Relaxed structures: PtSe2 on PtTe2

In the stack, the two sheets are strained by up to about 3% to share a cell.

The stack (Pt25Se26Te24), relaxed in r2SCAN+rVV10:
75
Lattice="13.5122 0 0 -6.7561 11.7019 0 0 0 22.9769" pbc="T T F"
Te 2.252 0.001 6.968
Te -1.127 1.952 6.968
Te 5.63 1.95 6.971
Te 2.25 3.903 6.966
Te 9.008 3.901 6.972
Te 5.628 5.85 6.969
Te -1.125 5.853 6.965
Te -4.502 7.801 6.968
Te 2.251 7.799 6.964
Te 5.629 9.75 6.968
Te -1.123 9.751 6.966
Te 2.252 11.7 6.97
Pt 6.757 0.001 8.408
Pt 13.51 0 8.404
Pt 3.378 1.953 8.405
Pt 10.132 1.951 8.407
Pt -0.002 3.903 8.404
Pt 6.756 3.9 8.409
Pt 3.377 5.85 8.407
Pt -3.377 5.851 8.407
Pt 0.001 7.802 8.405
Pt 6.757 7.798 8.404
Pt 3.377 9.749 8.404
Pt -3.375 9.753 8.403
Te 4.504 0.01 9.836
Te 7.881 1.95 9.849
Te 1.116 1.957 9.831
Te 4.501 3.905 9.846
Te 11.258 3.9 9.845
Te 7.89 5.849 9.843
Te 1.123 5.853 9.848
Te -2.242 7.806 9.841
Te 4.506 7.793 9.84
Te 1.127 9.747 9.846
Te -5.624 9.75 9.823
Te 4.497 11.692 9.834
Se 9.144 3.473 13.348
Se 2.912 5.272 13.348
Se 0.309 7.97 13.347
Se 1.35 11.575 13.35
Se 11.747 0.781 13.363
Se 1.881 1.668 13.365
Se 5.511 2.565 13.35
Se -0.726 4.372 13.35
Se 6.538 6.171 13.354
Se -3.335 7.064 13.354
Se 3.943 8.88 13.356
Se 7.58 9.771 13.374
Se -2.288 10.662 13.36
Pt 7.587 1.97 14.648
Pt 11.223 2.874 14.65
Pt 1.35 3.774 14.648
Pt 4.987 4.67 14.648
Pt 8.624 5.571 14.649
Pt -1.248 6.471 14.646
Pt 2.388 7.371 14.646
Pt -0.208 10.069 14.647
Pt 3.428 10.972 14.65
Pt 0.311 0.172 14.655
Pt 3.951 1.068 14.652
Pt 6.024 8.271 14.653
Pt -3.848 9.169 14.653
Se 6.033 0.469 15.948
Se 9.665 1.374 15.949
Se -0.21 2.275 15.947
Se 3.429 3.168 15.947
Se 7.065 4.068 15.948
Se -2.812 4.974 15.947
Se 0.829 5.871 15.945
Se 4.465 6.766 15.946
Se 8.102 7.669 15.949
Se -1.768 8.571 15.945
Se 1.871 9.472 15.945
Se 5.506 10.373 15.947
Se -4.365 11.27 15.948
